Relaxed structures from a DFT study of SiI adsorbed on Mo(110)

They can include metastable forms and reference structures, such as a clean host or a free molecule. Learned potentials proposed many of the starting structures, and made any amorphous part.

A slab (IMo64Si), relaxed in rev-vdW-DF2 with the first 32 atoms held:
66
Lattice="10.9074 0 0 -3.6358 10.2836 0 0 0 25" pbc="T T F"
Mo 0 0 6
Mo 2.727 0 6
Mo 5.454 0 6
Mo 8.181 0 6
Mo -0.909 2.571 6
Mo 1.818 2.571 6
Mo 4.545 2.571 6
Mo 7.272 2.571 6
Mo -1.818 5.142 6
Mo 0.909 5.142 6
Mo 3.636 5.142 6
Mo 6.363 5.142 6
Mo -2.727 7.713 6
Mo 0 7.713 6
Mo 2.727 7.713 6
Mo 5.454 7.713 6
Mo 0.909 1.285 8.226
Mo 3.636 1.285 8.226
Mo 6.363 1.285 8.226
Mo 9.089 1.285 8.226
Mo 0 3.856 8.226
Mo 2.727 3.856 8.226
Mo 5.454 3.856 8.226
Mo 8.181 3.856 8.226
Mo -0.909 6.427 8.226
Mo 1.818 6.427 8.226
Mo 4.545 6.427 8.226
Mo 7.272 6.427 8.226
Mo -1.818 8.998 8.226
Mo 0.909 8.998 8.226
Mo 3.636 8.998 8.226
Mo 6.363 8.998 8.226
Mo 8.2 0.028 10.425
Mo 0.889 5.114 10.425
Mo 5.456 0.002 10.47
Mo -0.909 2.571 10.46
Mo 1.823 2.563 10.465
Mo 4.545 2.571 10.458
Mo 7.267 2.579 10.465
Mo 3.634 5.14 10.47
Mo 9.081 5.144 10.465
Mo 6.349 5.152 10.474
Mo -2.727 7.713 10.458
Mo -0.001 7.71 10.47
Mo 2.727 7.713 10.455
Mo 5.455 7.715 10.47
Mo -3.627 10.281 10.465
Mo -0.895 10.274 10.474
Mo 0.898 1.293 12.601
Mo 3.65 1.271 12.605
Mo 6.343 1.305 12.606
Mo 9.09 1.287 12.586
Mo 2.747 3.837 12.606
Mo 8.191 3.849 12.601
Mo -0.001 3.855 12.587
Mo 5.44 3.871 12.605
Mo -0.934 6.439 12.606
Mo 1.772 6.362 12.588
Mo 7.253 6.436 12.605
Mo -1.8 8.99 12.605
Mo 6.388 8.986 12.606
Mo 3.682 9.063 12.588
Mo 4.522 6.443 12.688
Mo 0.931 8.982 12.687
Si 2.726 7.714 14.404
I 2.723 7.713 16.872
